Relaxed structures from a DFT study of these cases:
- WCl5 adsorbed on a full inhibitor layer of (dimethylamino)trimethylsilane (bound by SiMe3(NMe2) + H* → SiC3H9* + C2H7N; 2.8 per nm²) on amorphous SiO2 with 4.1 OH per nm²
- the reaction O-[C3H9Si]* + WCl5 → O-WCl4* + [C3H9Si]Cl at a full inhibitor layer of (dimethylamino)trimethylsilane (bound by SiMe3(NMe2) + H* → SiC3H9* + C2H7N; 2.8 per nm²) on amorphous SiO2 with 4.1 OH per nm²
- the reaction O-H* + WCl5 → O-WCl4* + HCl at a full inhibitor layer of (dimethylamino)trimethylsilane (bound by SiMe3(NMe2) + H* → SiC3H9* + C2H7N; 2.8 per nm²) on amorphous SiO2 with 4.1 OH per nm²
- WCl5 adsorbed on a full inhibitor layer of (dimethylamino)trimethylsilane (bound by SiMe3(NMe2) + H* → SiC3H9* + C2H7N; 2.8 per nm²), less one molecule per cell, on amorphous SiO2 with 4.1 OH per nm²
- the reaction O-H* + WCl5 → O-WCl4* + HCl at a full inhibitor layer of (dimethylamino)trimethylsilane (bound by SiMe3(NMe2) + H* → SiC3H9* + C2H7N; 2.8 per nm²), less one molecule per cell, on amorphous SiO2 with 4.1 OH per nm²
- the reaction O-[C3H9Si]* + WCl5 → O-WCl4* + [C3H9Si]Cl at a full inhibitor layer of (dimethylamino)trimethylsilane (bound by SiMe3(NMe2) + H* → SiC3H9* + C2H7N; 2.8 per nm²), less one molecule per cell, on amorphous SiO2 with 4.1 OH per nm²

They can include metastable forms and reference structures, such as a clean host or a free molecule. Learned potentials proposed many of the starting structures, and made any amorphous part.

A slab (C9Cl5H36O60Si32W, net moment 1 μB), relaxed in r2SCAN+rVV10 with the first 34 atoms held:
143
Lattice="12.0481 0 0 -0.1842 12.0409 0 0 0 27.5" pbc="T T F"
H 6.495 8.504 6
H 1.397 2.37 6.221
H 5.891 4.253 6.189
H 11.44 11.547 6.235
O 0.269 11.591 6.618
O 0.771 2.226 6.933
O 8.161 3.645 7.092
H 10.633 4.226 7.212
Si 6.606 3.958 7.436
Si 6.571 8.685 7.449
Si 0.771 0.764 7.654
O 7.192 10.182 7.743
H 2.94 4.14 7.884
Si 9.444 3.98 8.027
O 5.941 2.668 8.148
O 7.549 7.546 8.092
O 5.076 8.57 8.086
O 2.237 0.405 8.21
O 6.488 5.182 8.481
O 9.145 0.083 8.704
O 11.695 0.874 8.784
O 9.067 5.368 8.81
O 3.884 10.753 8.875
O 9.703 2.679 8.951
Si 7.654 6.183 8.968
Si 7.948 10.878 9
Si 3.326 0.06 9.347
Si 10.2 1.178 9.301
Si 4.285 9.267 9.312
O 8.806 9.659 9.647
O 2.968 8.441 9.835
O 6.863 11.426 10.101
O 5.329 9.28 10.562
O 2.308 11.819 10.685
Si 3.015 4.303 9.332
O 3.008 5.897 9.48
O 4.472 1.165 9.664
Si 5.364 2.517 9.662
O 4.382 3.746 9.99
O 1.801 3.605 10.154
O 7.298 6.471 10.509
Si 2.844 7.028 10.592
O 6.565 2.644 10.759
O 10.34 1.089 10.908
Si 9.198 9.489 11.219
O 1.405 6.777 11.316
O 10.675 10.043 11.49
O 11.765 3.246 11.591
O 4.128 7.045 11.597
Si 1.337 3.317 11.682
O 9.016 7.968 11.726
Si 7.105 11.49 11.715
O 9.078 3.178 11.821
Si 10.485 2.331 11.939
Si 7.666 7.093 11.942
Si 4.979 8.406 11.925
Si 7.607 2.459 11.985
Si 2.005 0.305 12.127
O 7.926 0.883 12.066
O 8.175 10.365 12.094
O 2.02 1.937 12.213
O 0.296 11.899 12.342
O 6.416 7.964 12.521
O 1.749 4.573 12.655
O 5.872 11.289 12.74
Si 1.209 6.107 12.793
Si 11.393 10.681 12.791
O 4.009 9.27 12.876
O 7.974 5.908 12.988
O 2.735 11.616 13.242
O 0.276 9.455 13.308
O 7.084 2.897 13.45
O 10.699 1.867 13.465
O 11.772 6.02 13.474
O 1.936 7.223 13.734
O 10.316 11.318 13.84
H 9.439 3.815 13.882
Si 3.381 10.305 13.951
Si 1.156 8.545 14.32
Si 5.922 11.391 14.389
Si 10.201 0.741 14.539
Si 8.525 5.801 14.493
O 9.288 4.345 14.676
O 6.088 0.904 14.795
Si 7.258 2.014 14.832
H 4.171 3.223 14.818
O 9.684 6.913 14.759
O 8.671 1.198 14.856
H 4.914 4.833 14.875
Si 11.256 6.613 14.913
O 2.309 9.514 14.874
O 4.531 10.792 14.948
H 1.897 0.998 15.03
O 7.147 10.589 15.021
O 0.05 7.931 15.333
C 4.452 4.048 15.478
O 7.32 5.97 15.531
H 1.333 2.526 15.72
O 10.989 0.805 15.916
H 3.531 4.449 15.911
H 9.545 8.968 15.91
C 1.646 1.508 15.963
O 7.027 2.946 16.109
H 9.658 3.775 16.074
H 0.137 10.27 16.107
O 11.489 5.588 16.163
H 6.276 8.012 16.249
H 9.855 10.62 16.442
H 7.564 6.1 16.458
H 2.561 1.576 16.551
C 9.276 9.721 16.647
Si 7.482 10.144 16.604
Si 5.602 3.485 16.83
Si 0.301 0.591 16.856
C 6.328 8.755 17.047
C 0.46 10.811 16.993
H 1.523 10.613 17.145
H 4.654 1.207 17.191
H 5.317 9.137 17.209
Cl 9.978 3.386 17.338
H 7.97 0.415 17.484
H 5.832 5.837 17.646
H 9.573 9.354 17.631
C 7.177 11.585 17.741
H 6.13 11.887 17.744
C 4.857 2.086 17.805
H -0.087 10.382 17.834
Cl 1.434 4.362 18
C 6.007 4.838 18.047
W 11.443 5.48 18.023
H 6.647 8.254 17.965
Cl 9.365 6.605 18.066
H 3.914 2.421 18.247
H 7.042 4.774 18.394
C -0.017 1.15 18.599
H 5.515 1.79 18.625
Cl 0.443 7.389 18.593
H 0 2.223 18.763
H 7.433 11.295 18.765
H 11.071 0.756 18.945
H 5.366 4.733 18.926
H 0.758 0.71 19.235
Cl 10.983 4.624 20.09

A slab (C9Cl4H35O60Si32W, net moment 1 μB), relaxed in r2SCAN+rVV10 with the first 34 atoms held:
141
Lattice="12.0481 0 0 -0.1842 12.0409 0 0 0 27.5" pbc="T T F"
H 6.495 8.504 6
H 1.397 2.37 6.221
H 5.891 4.253 6.189
H 11.44 11.547 6.235
O 0.269 11.591 6.618
O 0.771 2.226 6.933
O 8.161 3.645 7.092
H 10.633 4.226 7.212
Si 6.606 3.958 7.436
Si 6.571 8.685 7.449
Si 0.771 0.764 7.654
O 7.192 10.182 7.743
H 2.94 4.14 7.884
Si 9.444 3.98 8.027
O 5.941 2.668 8.148
O 7.549 7.546 8.092
O 5.076 8.57 8.086
O 2.237 0.405 8.21
O 6.488 5.182 8.481
O 9.145 0.083 8.704
O 11.695 0.874 8.784
O 9.067 5.368 8.81
O 3.884 10.753 8.875
O 9.703 2.679 8.951
Si 7.654 6.183 8.968
Si 7.948 10.878 9
Si 3.326 0.06 9.347
Si 10.2 1.178 9.301
Si 4.285 9.267 9.312
O 8.806 9.659 9.647
O 2.968 8.441 9.835
O 6.863 11.426 10.101
O 5.329 9.28 10.562
O 2.308 11.819 10.685
Si 3.016 4.303 9.329
O 3.007 5.897 9.478
O 4.47 1.165 9.663
Si 5.363 2.517 9.662
O 4.382 3.747 9.99
O 1.801 3.601 10.144
O 7.296 6.479 10.506
Si 2.846 7.027 10.589
O 6.557 2.64 10.764
O 10.342 1.086 10.906
Si 9.189 9.495 11.226
O 1.404 6.774 11.312
O 10.655 10.061 11.537
O 11.761 3.25 11.573
O 4.128 7.044 11.595
Si 1.332 3.31 11.667
O 9.018 7.972 11.725
Si 7.096 11.495 11.716
O 9.071 3.179 11.792
Si 10.478 2.339 11.925
Si 7.671 7.091 11.943
Si 4.984 8.403 11.925
Si 7.605 2.462 11.986
Si 1.999 0.292 12.127
O 7.924 0.884 12.07
O 8.157 10.364 12.099
O 2.007 1.926 12.199
O 0.296 11.878 12.361
O 6.419 7.962 12.52
O 1.752 4.562 12.645
O 5.855 11.303 12.735
Si 1.212 6.095 12.782
Si 11.374 10.688 12.843
O 4.016 9.261 12.886
O 7.984 5.906 12.975
O 2.727 11.596 13.238
O 10.692 1.88 13.448
O 0.221 9.439 13.378
O 7.093 2.905 13.453
O 11.773 5.99 13.465
O 1.924 7.214 13.731
H 9.447 3.822 13.821
O 10.339 11.355 13.917
Si 3.376 10.294 13.953
Si 1.143 8.522 14.344
Si 5.909 11.407 14.383
Si 8.539 5.729 14.477
Si 10.208 0.803 14.569
H 1.446 1.49 14.613
O 9.333 4.321 14.635
H 4.173 3.272 14.681
O 6.095 0.918 14.789
Si 7.268 2.034 14.844
H 4.962 4.858 14.771
O 9.677 6.881 14.782
O 8.668 1.202 14.883
Si 11.239 6.566 14.893
O 2.305 9.493 14.878
O 4.514 10.813 14.949
O 7.123 10.585 15.015
C 4.451 4.088 15.353
O 0.066 7.851 15.371
O 7.302 5.909 15.484
C 1.723 1.494 15.668
H 3.526 4.52 15.748
H 2.708 1.034 15.757
O 11.014 0.961 15.941
H 1.819 2.542 15.965
H 9.551 9.048 15.96
H 0.037 10.311 16.023
O 6.986 2.953 16.122
O 11.483 5.508 16.166
H 6.354 7.933 16.205
H 7.496 5.853 16.426
H 9.776 10.699 16.546
Si 7.416 10.13 16.6
Si 0.417 0.658 16.7
C 9.225 9.772 16.706
Si 5.526 3.493 16.754
C 0.422 10.859 16.881
H 4.558 1.217 17.049
C 6.308 8.69 16.989
H 1.463 10.576 17.041
H 5.271 9.023 17.076
H 7.763 0.404 17.517
H 5.767 5.844 17.586
C 4.698 2.1 17.674
H 9.497 9.391 17.692
H -0.156 10.524 17.745
C 7.009 11.54 17.746
H 5.948 11.789 17.722
H 6.591 8.221 17.935
H 3.713 2.432 18.018
C 5.881 4.84 17.998
W 11.547 5.725 17.973
Cl 9.357 6.548 18.019
Cl 1.676 4.928 18.083
C 0.41 1.334 18.425
H 6.886 4.742 18.419
H 0.573 2.408 18.47
H 5.277 1.81 18.554
H 5.177 4.759 18.83
H 7.25 11.25 18.773
H 11.528 1.097 18.947
Cl 0.179 7.639 18.923
H 1.226 0.856 18.977
Cl 10.867 4.15 19.419

A slab (C9Cl5H36O60Si32W, net moment 1 μB), relaxed in r2SCAN+rVV10 with the first 34 atoms held:
143
Lattice="12.0481 0 0 -0.1842 12.0409 0 0 0 27.5" pbc="T T F"
H 6.495 8.504 6
H 1.397 2.37 6.221
H 5.891 4.253 6.189
H 11.44 11.547 6.235
O 0.269 11.591 6.618
O 0.771 2.226 6.933
O 8.161 3.645 7.092
H 10.633 4.226 7.212
Si 6.606 3.958 7.436
Si 6.571 8.685 7.449
Si 0.771 0.764 7.654
O 7.192 10.182 7.743
H 2.94 4.14 7.884
Si 9.444 3.98 8.027
O 5.941 2.668 8.148
O 7.549 7.546 8.092
O 5.076 8.57 8.086
O 2.237 0.405 8.21
O 6.488 5.182 8.481
O 9.145 0.083 8.704
O 11.695 0.874 8.784
O 9.067 5.368 8.81
O 3.884 10.753 8.875
O 9.703 2.679 8.951
Si 7.654 6.183 8.968
Si 7.948 10.878 9
Si 3.326 0.06 9.347
Si 10.2 1.178 9.301
Si 4.285 9.267 9.312
O 8.806 9.659 9.647
O 2.968 8.441 9.835
O 6.863 11.426 10.101
O 5.329 9.28 10.562
O 2.308 11.819 10.685
Si 3.028 4.296 9.328
O 3.067 5.891 9.45
O 4.479 1.158 9.666
Si 5.369 2.51 9.664
O 4.385 3.732 10.001
O 1.808 3.605 10.147
O 7.287 6.466 10.507
Si 2.869 7.017 10.56
O 6.561 2.642 10.775
O 10.322 1.057 10.902
O 1.411 6.757 11.222
Si 9.184 9.474 11.222
O 11.745 3.217 11.546
O 10.662 10.007 11.518
O 4.129 7.047 11.591
Si 1.312 3.299 11.66
O 9.003 7.955 11.723
Si 7.091 11.48 11.724
O 9.083 3.151 11.831
Si 10.487 2.291 11.935
Si 7.662 7.075 11.947
Si 4.979 8.407 11.928
Si 7.608 2.444 11.991
Si 1.97 0.281 12.122
O 7.921 0.871 12.069
O 8.157 10.35 12.1
O 1.979 1.917 12.217
O 0.269 11.848 12.32
O 6.412 7.954 12.522
O 1.689 4.565 12.632
Si 1.157 6.115 12.691
Si 11.393 10.627 12.818
O 5.873 11.315 12.779
O 4.028 9.267 12.904
O 7.97 5.892 12.982
O 2.672 11.573 13.242
O 11.69 6.14 13.256
O 10.736 1.8 13.439
O 0.26 9.404 13.355
O 7.107 2.875 13.477
H 9.385 3.827 13.635
H 3.86 4.945 13.693
O 1.927 7.175 13.666
O 10.348 11.261 13.899
Si 3.34 10.283 13.964
H 5.5 4.626 14.257
H 4.85 6.267 14.332
Si 1.14 8.456 14.331
C 4.604 5.215 14.447
Si 5.877 11.415 14.435
Si 10.259 0.706 14.55
O 9.353 4.236 14.51
Si 8.577 5.677 14.465
O 6.11 0.933 14.849
O 8.707 1.101 14.836
Si 7.343 1.963 14.821
Si 11.286 6.466 14.83
O 9.71 6.793 14.809
O 2.304 9.427 14.885
O 4.451 10.867 14.953
H 5.992 7.764 15.13
O 7.043 10.583 15.133
O 0.084 7.767 15.35
H 2.322 3.124 15.394
O 7.371 5.788 15.508
H 2.014 0.706 15.56
H 3.907 2.386 15.674
H 11.105 4.478 15.749
O 11.699 5.238 15.799
H 9.307 8.922 15.801
O 11.075 0.853 15.899
C 3.188 3.108 16.067
Si 3.868 4.818 16.09
C 5.809 8.225 16.096
H 4.807 8.659 16.106
O 7.204 2.871 16.17
H 1.762 6.026 16.322
H 1.497 11.154 16.25
H 7.63 5.678 16.435
C 1.731 0.18 16.472
Si 7.02 9.575 16.479
H 3.129 7.084 16.735
C 8.792 9.105 16.742
C 2.728 6.073 16.824
H 5.841 7.44 16.851
H 2.856 2.765 17.044
H 2.541 0.318 17.193
Si 0.098 0.735 17.163
H 0.495 3.185 17.271
H 9.294 9.931 17.251
H 8.901 8.216 17.368
Cl 5.393 4.878 17.659
H 2.549 5.859 17.879
H 11.42 10.478 17.875
H 5.321 10.701 17.882
C 0.174 2.408 17.967
W 7.148 2.987 18.026
Cl 8.868 4.636 17.953
C 6.366 10.41 18
Cl 5.369 1.52 18.157
H 6.934 11.286 18.305
Cl 8.68 1.378 18.427
H 11.247 2.7 18.362
C 11.423 11.458 18.359
H 0.881 2.4 18.802
H 6.413 9.684 18.819
H 10.442 11.622 18.803
H 0.101 11.41 19.176
Cl 6.806 3.595 20.203

A slab (C6Cl4H27O60Si31W, net moment 1 μB), relaxed in r2SCAN+rVV10 with the first 34 atoms held:
129
Lattice="12.0481 0 0 -0.1842 12.0409 0 0 0 27.5" pbc="T T F"
H 6.495 8.504 6
H 1.397 2.37 6.221
H 5.891 4.253 6.189
H 11.44 11.547 6.235
O 0.269 11.591 6.618
O 0.771 2.226 6.933
O 8.161 3.645 7.092
H 10.633 4.226 7.212
Si 6.606 3.958 7.436
Si 6.571 8.685 7.449
Si 0.771 0.764 7.654
O 7.192 10.182 7.743
H 2.94 4.14 7.884
Si 9.444 3.98 8.027
O 5.941 2.668 8.148
O 7.549 7.546 8.092
O 5.076 8.57 8.086
O 2.237 0.405 8.21
O 6.488 5.182 8.481
O 9.145 0.083 8.704
O 11.695 0.874 8.784
O 9.067 5.368 8.81
O 3.884 10.753 8.875
O 9.703 2.679 8.951
Si 7.654 6.183 8.968
Si 7.948 10.878 9
Si 3.326 0.06 9.347
Si 10.2 1.178 9.301
Si 4.285 9.267 9.312
O 8.806 9.659 9.647
O 2.968 8.441 9.835
O 6.863 11.426 10.101
O 5.329 9.28 10.562
O 2.308 11.819 10.685
Si 3.018 4.304 9.328
O 3.03 5.898 9.463
O 4.474 1.163 9.664
Si 5.36 2.517 9.659
O 4.382 3.745 9.991
O 1.806 3.603 10.145
O 7.294 6.471 10.507
Si 2.853 7.024 10.579
O 6.551 2.644 10.771
O 10.327 1.08 10.905
Si 9.197 9.48 11.218
O 1.405 6.78 11.27
O 11.743 3.254 11.536
O 10.677 10.02 11.499
O 4.13 7.041 11.591
Si 1.314 3.316 11.664
O 9.011 7.965 11.723
Si 7.1 11.479 11.718
O 9.062 3.172 11.82
Si 10.479 2.336 11.914
Si 7.667 7.084 11.946
Si 4.977 8.402 11.927
Si 7.599 2.448 11.982
Si 1.995 0.289 12.131
O 7.919 0.875 12.069
O 8.175 10.362 12.094
O 1.973 1.923 12.203
O 0.303 11.835 12.347
O 6.414 7.958 12.521
O 1.698 4.577 12.636
Si 1.164 6.123 12.742
Si 11.395 10.63 12.812
O 5.873 11.295 12.759
O 4.002 9.262 12.885
O 8.003 5.9 12.974
O 11.701 6.116 13.338
O 2.723 11.607 13.26
O 10.728 1.861 13.426
O 0.209 9.388 13.384
O 7.081 2.852 13.474
O 1.922 7.201 13.705
H 9.369 3.84 13.779
O 10.332 11.299 13.854
Si 3.352 10.28 13.966
Si 1.123 8.475 14.367
Si 5.918 11.349 14.41
Si 10.277 0.738 14.511
Si 8.517 5.732 14.497
O 9.224 4.257 14.637
O 8.726 1.115 14.838
Si 7.337 1.921 14.79
O 6.141 0.862 14.866
Si 11.275 6.478 14.901
O 9.687 6.804 14.862
O 2.269 9.488 14.888
H 2.054 1.704 15.014
O 7.145 10.528 15.012
O 4.514 10.772 14.955
H 0.948 3.085 15.106
O 7.233 5.934 15.447
O 0.081 7.78 15.399
H 9.58 8.999 15.626
C 1.492 2.345 15.698
H 11.028 4.52 15.84
O 11.105 0.86 15.857
O 11.634 5.268 15.909
O 7.189 2.848 16.153
H 2.22 2.89 16.302
H 6.26 8.002 16.258
H 7.416 6.067 16.385
C 9.351 9.563 16.528
Si 7.57 10.073 16.568
H 10.009 10.435 16.557
H 1.351 11.227 16.598
Si 0.352 1.354 16.781
C 6.399 8.718 17.069
H 5.417 9.135 17.309
H 8.257 0.294 17.436
H 9.6 8.932 17.386
C 1 11.861 17.415
Cl 4.707 2.088 17.665
C 7.375 11.536 17.703
H 6.359 11.939 17.698
H 11.225 3.277 17.844
W 6.607 3.404 17.77
H 2.054 0.076 18.025
Cl 5.283 5.211 17.996
H 6.755 8.178 17.95
H 0.323 11.266 18.033
Cl 8.482 4.794 18.09
C 11.709 2.359 18.182
H 10.971 1.783 18.747
H 7.601 11.243 18.732
H 0.457 2.649 18.873
Cl 7.181 2.375 19.684
